Relaxed crystal structures

BaMnS2 (Pnma), relaxed in r2SCAN:
{"group": "Pnma", "cell": {"a": 7.046, "b": 4.118, "c": 14.011}, "sites": [["Ba", "4c", 0.7305, 0.75, 0.3737], ["Mn", "4c", 0.2419, 0.25, 0.362], ["S", "4c", 0.2551, 0.75, 0.4505], ["S", "4c", 0.9857, 0.25, 0.254]]}

BaCoS2 (P4/nmm), relaxed in r2SCAN:
{"group": "P4/nmm", "origin": 2, "cell": {"a": 4.486, "c": 8.938}, "sites": [["Ba", "2c", 0.25, 0.25, 0.1973], ["Co", "2c", 0.25, 0.25, 0.59], ["S", "2c", 0.25, 0.25, 0.8457], ["S", "2b", 0.75, 0.25, 0.5]]}

RbCoS2 (C2/c), relaxed in r2SCAN:
{"group": "C2/c", "cell": {"a": 7.165, "b": 11.669, "c": 5.404, "beta": 112.02}, "sites": [["Rb", "4e", 0, 0.3563, 0.25], ["Co", "4e", 0, 0.9977, 0.25], ["S", "8f", 0.1845, 0.1035, 0.0954]]}

RbCoS2 (I-4m2), relaxed in r2SCAN:
{"group": "I-4m2", "cell": {"a": 3.749, "c": 13.152}, "sites": [["Rb", "2a", 0, 0, 0], ["Co", "2c", 0, 0.5, 0.25], ["S", "4e", 0, 0, 0.3387]]}

BaNiS2 (Cmcm), relaxed in r2SCAN:
{"group": "Cmcm", "cell": {"a": 4.045, "b": 13.205, "c": 6.773}, "sites": [["Ba", "4c", 0, 0.3717, 0.25], ["Ni", "4c", 0, 0.107, 0.25], ["S", "4a", 0, 0, 0], ["S", "4c", 0, 0.6767, 0.25]]}

CoMnS2 (I-42d), relaxed in r2SCAN:
{"group": "I-42d", "cell": {"a": 5.375, "c": 10.771}, "sites": [["Mn", "4a", 0, 0, 0], ["Co", "4b", 0, 0, 0.5], ["S", "8d", 0.2662, 0.25, 0.125]]}

CoMnS2 (R3m), relaxed in r2SCAN:
{"group": "R3m", "cell": {"a": 3.789, "c": 18.8}, "sites": [["Mn", "3a", 0, 0, 0], ["Co", "3a", 0, 0, 0.4974], ["S", "3a", 0, 0, 0.1264], ["S", "3a", 0, 0, 0.6186]]}

CoMnS2 (P3m1), relaxed in r2SCAN:
{"group": "P3m1", "cell": {"a": 3.786, "c": 6.327}, "sites": [["Mn", "1b", "1/3", "2/3", 0], ["Co", "1c", "2/3", "1/3", 0.4923], ["S", "1b", "1/3", "2/3", 0.3772], ["S", "1c", "2/3", "1/3", 0.8539]]}

CoMnS2 (Pmn21), relaxed in r2SCAN:
{"group": "Pmn2_1", "cell": {"a": 3.779, "b": 7.619, "c": 5.411}, "sites": [["Mn", "2a", 0, 0.1335, 0], ["Co", "2a", 0, 0.6179, 0.0011], ["S", "2a", 0, 0.8675, 0.7683], ["S", "2a", 0, 0.3852, 0.7384]]}
